Relaxed structures from a DFT study of OH adsorbed on fluorinated anatase TiO2(101), with 5.2 terminal F and 5.2 bridging F per nm²

They can include metastable forms and reference structures, such as a clean host or a free molecule. Learned potentials proposed many of the starting structures, and made any amorphous part.

A slab (F24HO85Ti48, net moment 1 μB), relaxed in r2SCAN+rVV10 with the first 42 atoms held:
158
Lattice="11.3252 0 0 0 10.2475 0 0 0 32" pbc="T T F"
F 3.767 3.546 5.002
F 7.538 3.544 5.002
F 11.314 3.545 5
F 1.879 8.669 5.002
F 5.65 8.667 5.001
F 9.429 8.669 5.001
F 3.764 1.224 6.089
F 7.542 1.224 6.09
F 11.317 1.224 6.089
F 1.877 6.347 6.089
F 5.652 6.347 6.089
F 9.429 6.348 6.089
Ti 3.766 3.128 6.697
Ti 7.542 3.128 6.697
Ti 11.317 3.127 6.695
Ti 1.878 8.25 6.697
Ti 5.652 8.25 6.696
Ti 9.428 8.251 6.696
O 1.878 3.411 6.979
O 5.653 3.412 6.982
O 9.428 3.411 6.98
O 3.765 8.535 6.982
O 7.541 8.535 6.98
O 11.316 8.536 6.98
O 3.765 4.921 7.495
O 7.541 4.921 7.494
O 11.316 4.92 7.494
O 1.878 10.044 7.495
O 5.653 10.044 7.493
O 9.428 10.045 7.494
Ti 3.766 0.142 7.724
Ti 7.541 0.141 7.724
Ti 11.317 0.142 7.724
Ti 1.879 5.265 7.725
Ti 5.654 5.265 7.725
Ti 9.43 5.266 7.725
O 3.767 1.957 8.402
O 7.542 1.957 8.403
O 11.316 1.958 8.403
O 1.879 7.081 8.402
O 5.655 7.081 8.403
O 9.43 7.081 8.403
O 1.877 4.925 9.567
O 5.651 4.925 9.567
O 9.428 4.926 9.567
O 3.768 10.048 9.569
O 7.542 10.048 9.566
O 11.319 10.049 9.569
Ti 3.764 1.676 10.265
Ti 7.541 1.678 10.264
Ti 11.313 1.672 10.262
Ti 1.88 6.801 10.265
Ti 5.655 6.802 10.265
Ti 9.432 6.8 10.265
O 1.876 2.018 10.467
O 5.651 2.019 10.469
O 9.428 2.019 10.47
O 3.768 7.145 10.468
O 7.543 7.143 10.467
O 11.32 7.144 10.469
O 3.763 3.508 11.022
O 7.539 3.51 11.024
O 11.315 3.508 11.024
O 1.881 8.631 11.031
O 5.655 8.633 11.026
O 9.432 8.633 11.023
Ti 1.874 3.853 11.217
Ti 5.651 3.855 11.217
Ti 9.428 3.856 11.224
Ti 3.768 8.98 11.223
Ti 7.545 8.978 11.217
Ti 11.319 8.975 11.234
O 3.756 0.589 11.91
O 7.536 0.589 11.903
O 11.311 0.587 11.911
O 1.884 5.709 11.906
O 5.657 5.713 11.904
O 9.44 5.717 11.906
O 1.874 3.551 13.093
O 5.644 3.556 13.092
O 9.424 3.562 13.093
O 3.776 8.681 13.1
O 7.554 8.677 13.088
O 11.319 8.677 13.104
Ti 3.759 0.285 13.779
Ti 7.538 0.293 13.771
Ti 11.306 0.279 13.773
Ti 1.885 5.409 13.773
Ti 5.66 5.417 13.772
Ti 9.44 5.42 13.775
O 1.87 0.634 13.979
O 5.643 0.64 13.971
O 9.423 0.633 13.982
O 0.001 5.759 13.984
O 3.773 5.757 13.978
O 7.549 5.772 13.964
O 3.757 2.121 14.545
O 7.536 2.123 14.536
O 11.31 2.123 14.533
O 1.888 7.246 14.524
O 5.654 7.246 14.544
O 9.441 7.245 14.57
Ti 1.867 2.458 14.738
Ti 5.645 2.463 14.737
Ti 3.769 7.584 14.749
Ti 7.548 7.591 14.74
Ti 9.424 2.467 14.752
Ti 0.009 7.573 14.79
O 1.895 4.343 15.427
O 5.682 4.351 15.421
O 9.442 4.355 15.42
O 3.734 9.467 15.441
O 7.502 9.477 15.408
O 11.311 9.468 15.443
O 1.853 2.187 16.617
O 5.641 2.201 16.606
O 9.435 2.213 16.604
O 0.075 7.317 16.642
O 3.742 7.305 16.616
O 7.535 7.338 16.603
Ti 7.518 9.183 17.245
Ti 1.879 4.007 17.253
Ti 5.69 4.035 17.251
Ti 9.483 4.085 17.26
Ti 11.271 9.146 17.262
Ti 3.739 9.162 17.276
O 9.389 9.577 17.409
O 0.031 4.414 17.504
O 3.788 4.391 17.485
O 7.568 4.383 17.509
O 5.635 9.519 17.485
O 1.842 9.438 17.595
O 3.73 0.75 18.019
O 7.51 0.784 18.041
O 5.687 5.891 18.02
O 9.452 5.913 17.976
O 11.303 0.752 18.051
O 1.903 5.857 18.081
Ti 5.628 1.046 18.317
Ti 9.402 1.071 18.298
Ti 3.866 6.163 18.297
Ti 7.622 6.182 18.304
Ti 1.843 1.019 18.353
Ti 0.058 6.195 18.517
F 1.902 2.934 18.918
F 5.652 2.952 18.903
F 9.457 2.969 18.893
F 3.902 8.066 18.904
F 7.569 8.099 18.888
F 10.849 8.063 18.886
O 1.477 7.049 19.824
F 5.6 0.619 20.012
F 9.402 0.624 19.991
F 10.974 5.317 19.991
F 3.811 5.715 20.014
F 7.591 5.783 20.006
F 1.868 0.623 20.054
H 1.789 6.415 20.499

A slab (F24HO85Ti48, net moment 1 μB), relaxed in r2SCAN+rVV10 with the first 42 atoms held:
158
Lattice="11.3252 0 0 0 10.2475 0 0 0 32" pbc="T T F"
F 3.767 3.546 5.002
F 7.538 3.544 5.002
F 11.314 3.545 5
F 1.879 8.669 5.002
F 5.65 8.667 5.001
F 9.429 8.669 5.001
F 3.764 1.224 6.089
F 7.542 1.224 6.09
F 11.317 1.224 6.089
F 1.877 6.347 6.089
F 5.652 6.347 6.089
F 9.429 6.348 6.089
Ti 3.766 3.128 6.697
Ti 7.542 3.128 6.697
Ti 11.317 3.127 6.695
Ti 1.878 8.25 6.697
Ti 5.652 8.25 6.696
Ti 9.428 8.251 6.696
O 1.878 3.411 6.979
O 5.653 3.412 6.982
O 9.428 3.411 6.98
O 3.765 8.535 6.982
O 7.541 8.535 6.98
O 11.316 8.536 6.98
O 3.765 4.921 7.495
O 7.541 4.921 7.494
O 11.316 4.92 7.494
O 1.878 10.044 7.495
O 5.653 10.044 7.493
O 9.428 10.045 7.494
Ti 3.766 0.142 7.724
Ti 7.541 0.141 7.724
Ti 11.317 0.142 7.724
Ti 1.879 5.265 7.725
Ti 5.654 5.265 7.725
Ti 9.43 5.266 7.725
O 3.767 1.957 8.402
O 7.542 1.957 8.403
O 11.316 1.958 8.403
O 1.879 7.081 8.402
O 5.655 7.081 8.403
O 9.43 7.081 8.403
O 1.876 4.925 9.567
O 5.652 4.926 9.568
O 9.427 4.925 9.567
O 3.768 10.049 9.566
O 7.544 10.049 9.569
O 11.317 10.048 9.569
Ti 3.766 1.678 10.264
Ti 7.538 1.672 10.262
Ti 11.314 1.676 10.265
Ti 1.88 6.802 10.265
Ti 5.657 6.801 10.264
Ti 9.43 6.801 10.265
O 1.876 2.019 10.468
O 5.652 2.02 10.469
O 9.426 2.018 10.468
O 3.768 7.144 10.466
O 7.545 7.144 10.469
O 11.318 7.145 10.469
O 3.764 3.51 11.024
O 7.539 3.508 11.024
O 11.313 3.508 11.023
O 1.88 8.633 11.025
O 5.657 8.633 11.024
O 9.432 8.632 11.032
Ti 1.876 3.855 11.218
Ti 5.654 3.857 11.225
Ti 9.425 3.853 11.218
Ti 3.77 8.979 11.218
Ti 7.544 8.975 11.234
Ti 11.318 8.981 11.222
O 3.76 0.589 11.902
O 7.535 0.587 11.91
O 11.306 0.589 11.91
O 1.882 5.714 11.904
O 5.665 5.717 11.906
O 9.434 5.71 11.906
O 1.869 3.557 13.093
O 5.649 3.562 13.094
O 9.424 3.552 13.094
O 0.001 8.681 13.1
O 3.779 8.678 13.088
O 7.544 8.678 13.105
Ti 3.762 0.294 13.771
Ti 7.53 0.28 13.773
Ti 11.309 0.285 13.779
Ti 1.885 5.417 13.772
Ti 5.664 5.421 13.776
Ti 9.435 5.41 13.773
O 1.868 0.641 13.971
O 5.648 0.634 13.981
O 9.42 0.634 13.979
O 3.774 5.773 13.964
O 7.551 5.76 13.985
O 11.323 5.758 13.978
O 3.76 2.123 14.537
O 7.535 2.123 14.534
O 11.307 2.122 14.545
O 1.879 7.247 14.544
O 9.438 7.247 14.525
O 5.666 7.246 14.57
Ti 1.869 2.464 14.738
Ti 9.416 2.459 14.74
Ti 3.773 7.592 14.74
Ti 11.319 7.585 14.749
Ti 5.649 2.468 14.753
Ti 7.559 7.574 14.79
O 9.444 4.343 15.428
O 1.907 4.352 15.422
O 5.667 4.356 15.421
O 3.727 9.478 15.408
O 7.534 9.468 15.443
O 11.283 9.468 15.441
O 1.865 2.202 16.606
O 5.66 2.214 16.605
O 9.402 2.188 16.618
O 3.759 7.34 16.604
O 7.625 7.319 16.643
O 11.293 7.307 16.616
Ti 3.742 9.185 17.245
Ti 1.915 4.037 17.251
Ti 9.429 4.008 17.254
Ti 5.708 4.086 17.26
Ti 7.495 9.147 17.262
Ti 11.288 9.163 17.276
O 5.613 9.577 17.41
O 0.013 4.392 17.486
O 3.792 4.383 17.509
O 7.58 4.414 17.506
O 1.859 9.52 17.485
O 9.392 9.44 17.595
O 3.735 0.785 18.041
O 11.279 0.752 18.019
O 1.911 5.892 18.021
O 5.676 5.914 17.977
O 7.527 0.753 18.051
O 9.453 5.858 18.081
Ti 1.852 1.047 18.317
Ti 5.625 1.072 18.299
Ti 0.09 6.163 18.295
Ti 3.846 6.183 18.304
Ti 9.392 1.02 18.353
Ti 7.608 6.196 18.517
F 9.452 2.935 18.918
F 1.876 2.953 18.904
F 5.681 2.97 18.894
F 0.124 8.069 18.903
F 3.792 8.101 18.888
F 7.074 8.063 18.887
O 9.029 7.054 19.826
F 1.823 0.621 20.012
F 5.626 0.624 19.992
F 7.198 5.322 19.993
F 0.033 5.72 20.012
F 3.816 5.785 20.006
F 9.417 0.624 20.055
H 9.35 6.423 20.499

A slab (F24HO85Ti48, net moment 1 μB), relaxed in r2SCAN+rVV10 with the first 42 atoms held:
158
Lattice="11.3252 0 0 0 10.2475 0 0 0 32" pbc="T T F"
F 3.767 3.546 5.002
F 7.538 3.544 5.002
F 11.314 3.545 5
F 1.879 8.669 5.002
F 5.65 8.667 5.001
F 9.429 8.669 5.001
F 3.764 1.224 6.089
F 7.542 1.224 6.09
F 11.317 1.224 6.089
F 1.877 6.347 6.089
F 5.652 6.347 6.089
F 9.429 6.348 6.089
Ti 3.766 3.128 6.697
Ti 7.542 3.128 6.697
Ti 11.317 3.127 6.695
Ti 1.878 8.25 6.697
Ti 5.652 8.25 6.696
Ti 9.428 8.251 6.696
O 1.878 3.411 6.979
O 5.653 3.412 6.982
O 9.428 3.411 6.98
O 3.765 8.535 6.982
O 7.541 8.535 6.98
O 11.316 8.536 6.98
O 3.765 4.921 7.495
O 7.541 4.921 7.494
O 11.316 4.92 7.494
O 1.878 10.044 7.495
O 5.653 10.044 7.493
O 9.428 10.045 7.494
Ti 3.766 0.142 7.724
Ti 7.541 0.141 7.724
Ti 11.317 0.142 7.724
Ti 1.879 5.265 7.725
Ti 5.654 5.265 7.725
Ti 9.43 5.266 7.725
O 3.767 1.957 8.402
O 7.542 1.957 8.403
O 11.316 1.958 8.403
O 1.879 7.081 8.402
O 5.655 7.081 8.403
O 9.43 7.081 8.403
O 1.876 4.925 9.566
O 5.652 4.924 9.569
O 9.426 4.925 9.569
O 3.769 10.049 9.567
O 7.542 10.048 9.567
O 11.317 10.05 9.567
Ti 3.765 1.678 10.265
Ti 7.54 1.677 10.265
Ti 11.313 1.677 10.264
Ti 1.879 6.802 10.265
Ti 5.656 6.799 10.266
Ti 9.432 6.795 10.263
O 1.877 2.02 10.466
O 5.652 2.021 10.469
O 9.425 2.02 10.469
O 3.769 7.143 10.468
O 7.544 7.141 10.467
O 11.318 7.143 10.469
O 3.765 3.509 11.025
O 7.539 3.508 11.032
O 11.313 3.509 11.024
O 1.881 8.633 11.024
O 5.657 8.632 11.023
O 9.431 8.632 11.024
Ti 1.875 3.854 11.218
Ti 5.652 3.857 11.223
Ti 9.426 3.851 11.234
Ti 3.769 8.979 11.217
Ti 7.546 8.977 11.217
Ti 11.317 8.981 11.224
O 3.763 0.59 11.904
O 7.537 0.586 11.906
O 11.306 0.593 11.906
O 1.885 5.713 11.902
O 5.664 5.713 11.91
O 9.435 5.711 11.911
O 1.866 3.554 13.088
O 5.644 3.557 13.101
O 9.426 3.554 13.105
O 3.776 8.681 13.092
O 7.546 8.675 13.094
O 11.321 8.686 13.093
Ti 3.76 0.293 13.772
Ti 7.535 0.285 13.773
Ti 11.306 0.296 13.775
Ti 1.883 5.418 13.771
Ti 5.661 5.409 13.779
Ti 9.44 5.403 13.773
O 1.871 0.649 13.963
O 5.648 0.634 13.977
O 9.42 0.636 13.984
O 3.777 5.765 13.971
O 7.55 5.758 13.979
O 11.322 5.757 13.981
O 3.767 2.122 14.544
O 7.532 2.122 14.525
O 1.885 7.247 14.536
O 5.663 7.245 14.545
O 9.435 7.247 14.534
O 11.304 2.122 14.57
Ti 1.872 2.468 14.741
Ti 5.651 2.461 14.749
Ti 3.775 7.588 14.738
Ti 7.554 7.583 14.739
Ti 9.412 2.45 14.789
Ti 11.322 7.592 14.753
O 5.687 4.344 15.441
O 9.436 4.345 15.443
O 1.917 4.354 15.408
O 3.738 9.476 15.421
O 7.526 9.467 15.428
O 11.304 9.479 15.42
O 1.886 2.216 16.603
O 5.678 2.183 16.617
O 9.346 2.195 16.643
O 3.78 7.326 16.606
O 7.568 7.311 16.618
O 11.311 7.337 16.605
Ti 1.904 4.061 17.246
Ti 5.683 4.039 17.276
Ti 9.476 4.021 17.262
Ti 7.543 9.131 17.254
Ti 3.732 9.16 17.251
Ti 11.264 9.209 17.261
O 0.032 4.453 17.411
O 3.786 4.396 17.485
O 1.854 9.507 17.509
O 5.633 9.516 17.485
O 9.391 9.538 17.504
O 7.579 4.316 17.594
O 3.734 0.768 18.021
O 11.295 0.79 17.977
O 1.911 5.908 18.04
O 5.691 5.875 18.019
O 7.518 0.734 18.082
O 9.443 5.877 18.052
Ti 5.555 1.04 18.296
Ti 1.799 1.059 18.304
Ti 0.019 6.195 18.299
Ti 3.793 6.171 18.317
Ti 7.579 6.143 18.353
Ti 9.363 1.071 18.519
F 5.521 2.945 18.904
F 9.895 2.938 18.888
F 1.854 2.977 18.888
F 3.77 8.077 18.903
F 7.52 8.059 18.918
F 11.29 8.094 18.893
O 7.944 1.924 19.827
F 9.774 0.192 19.991
F 5.612 0.593 20.013
F 1.829 0.661 20.007
F 0.021 5.75 19.992
F 3.821 5.744 20.012
F 7.553 5.748 20.055
H 7.627 1.295 20.505

A slab (F24HO85Ti48, net moment 1 μB), relaxed in r2SCAN+rVV10 with the first 42 atoms held:
158
Lattice="11.3252 0 0 0 10.2475 0 0 0 32" pbc="T T F"
F 3.767 3.546 5.002
F 7.538 3.544 5.002
F 11.314 3.545 5
F 1.879 8.669 5.002
F 5.65 8.667 5.001
F 9.429 8.669 5.001
F 3.764 1.224 6.089
F 7.542 1.224 6.09
F 11.317 1.224 6.089
F 1.877 6.347 6.089
F 5.652 6.347 6.089
F 9.429 6.348 6.089
Ti 3.766 3.128 6.697
Ti 7.542 3.128 6.697
Ti 11.317 3.127 6.695
Ti 1.878 8.25 6.697
Ti 5.652 8.25 6.696
Ti 9.428 8.251 6.696
O 1.878 3.411 6.979
O 5.653 3.412 6.982
O 9.428 3.411 6.98
O 3.765 8.535 6.982
O 7.541 8.535 6.98
O 11.316 8.536 6.98
O 3.765 4.921 7.495
O 7.541 4.921 7.494
O 11.316 4.92 7.494
O 1.878 10.044 7.495
O 5.653 10.044 7.493
O 9.428 10.045 7.494
Ti 3.766 0.142 7.724
Ti 7.541 0.141 7.724
Ti 11.317 0.142 7.724
Ti 1.879 5.265 7.725
Ti 5.654 5.265 7.725
Ti 9.43 5.266 7.725
O 3.767 1.957 8.402
O 7.542 1.957 8.403
O 11.316 1.958 8.403
O 1.879 7.081 8.402
O 5.655 7.081 8.403
O 9.43 7.081 8.403
O 1.878 4.925 9.567
O 5.653 4.925 9.568
O 9.429 4.925 9.568
O 3.766 10.049 9.568
O 7.54 10.048 9.567
O 11.316 10.049 9.568
Ti 3.766 1.676 10.265
Ti 7.541 1.677 10.264
Ti 11.316 1.676 10.264
Ti 1.879 6.8 10.265
Ti 5.654 6.8 10.265
Ti 9.43 6.8 10.265
O 1.879 2.019 10.467
O 5.654 2.019 10.469
O 9.429 2.019 10.469
O 3.766 7.144 10.468
O 7.542 7.143 10.468
O 11.317 7.143 10.469
O 3.766 3.509 11.024
O 7.541 3.509 11.025
O 11.316 3.509 11.025
O 1.879 8.632 11.027
O 5.654 8.633 11.025
O 9.429 8.633 11.024
Ti 1.879 3.853 11.222
Ti 5.654 3.855 11.222
Ti 9.429 3.855 11.222
Ti 3.766 8.979 11.223
Ti 7.542 8.978 11.22
Ti 11.317 8.979 11.223
O 3.766 0.589 11.908
O 7.541 0.588 11.905
O 11.317 0.589 11.908
O 1.879 5.711 11.906
O 5.653 5.713 11.907
O 9.43 5.713 11.907
O 1.879 3.553 13.094
O 5.653 3.556 13.094
O 9.429 3.556 13.095
O 3.768 8.68 13.097
O 7.542 8.678 13.092
O 11.315 8.68 13.097
Ti 3.766 0.285 13.776
Ti 7.541 0.288 13.773
Ti 11.316 0.285 13.776
Ti 1.879 5.408 13.773
Ti 5.653 5.412 13.774
Ti 9.43 5.412 13.775
O 1.879 0.634 13.977
O 5.653 0.634 13.977
O 9.43 0.634 13.977
O 3.766 5.757 13.978
O 7.542 5.762 13.973
O 11.317 5.757 13.977
O 3.766 2.122 14.539
O 7.541 2.122 14.537
O 11.317 2.122 14.539
O 1.879 7.246 14.527
O 5.652 7.245 14.544
O 9.432 7.245 14.544
Ti 5.653 2.46 14.748
Ti 9.43 2.46 14.748
Ti 7.542 7.585 14.744
Ti 1.879 2.458 14.751
Ti 3.763 7.583 14.751
Ti 11.32 7.582 14.752
O 1.879 4.345 15.43
O 5.656 4.348 15.428
O 9.427 4.348 15.428
O 3.759 9.469 15.434
O 7.541 9.472 15.422
O 11.323 9.47 15.434
O 1.878 2.188 16.613
O 5.652 2.194 16.608
O 9.431 2.194 16.608
O 0.017 7.311 16.611
O 3.741 7.311 16.612
O 7.542 7.321 16.607
Ti 1.879 4.029 17.261
Ti 5.653 4.041 17.26
Ti 9.431 4.041 17.26
Ti 3.768 9.156 17.266
Ti 7.541 9.166 17.255
Ti 11.315 9.156 17.266
O 3.766 4.373 17.51
O 7.542 4.369 17.513
O 11.318 4.373 17.511
O 5.658 9.509 17.488
O 9.425 9.509 17.487
O 1.878 9.463 17.556
O 3.761 0.752 18.03
O 7.541 0.764 18.034
O 11.321 0.753 18.031
O 1.879 5.871 18.045
O 5.654 5.883 18.019
O 9.43 5.883 18.02
Ti 1.879 1.029 18.34
Ti 5.654 1.041 18.319
Ti 9.429 1.041 18.319
Ti 3.763 6.163 18.332
Ti 7.542 6.165 18.316
Ti 11.321 6.164 18.334
F 1.879 2.942 18.91
F 5.649 2.945 18.906
F 9.435 2.945 18.906
F 3.893 8.058 18.902
F 7.542 8.073 18.9
F 11.186 8.058 18.902
F 1.879 0.642 20.038
F 5.649 0.613 20.013
F 9.433 0.613 20.013
F 3.806 5.703 20.026
F 11.279 5.703 20.027
F 7.542 5.752 20.013
O 1.881 7.619 20.631
H 1.904 6.845 21.222
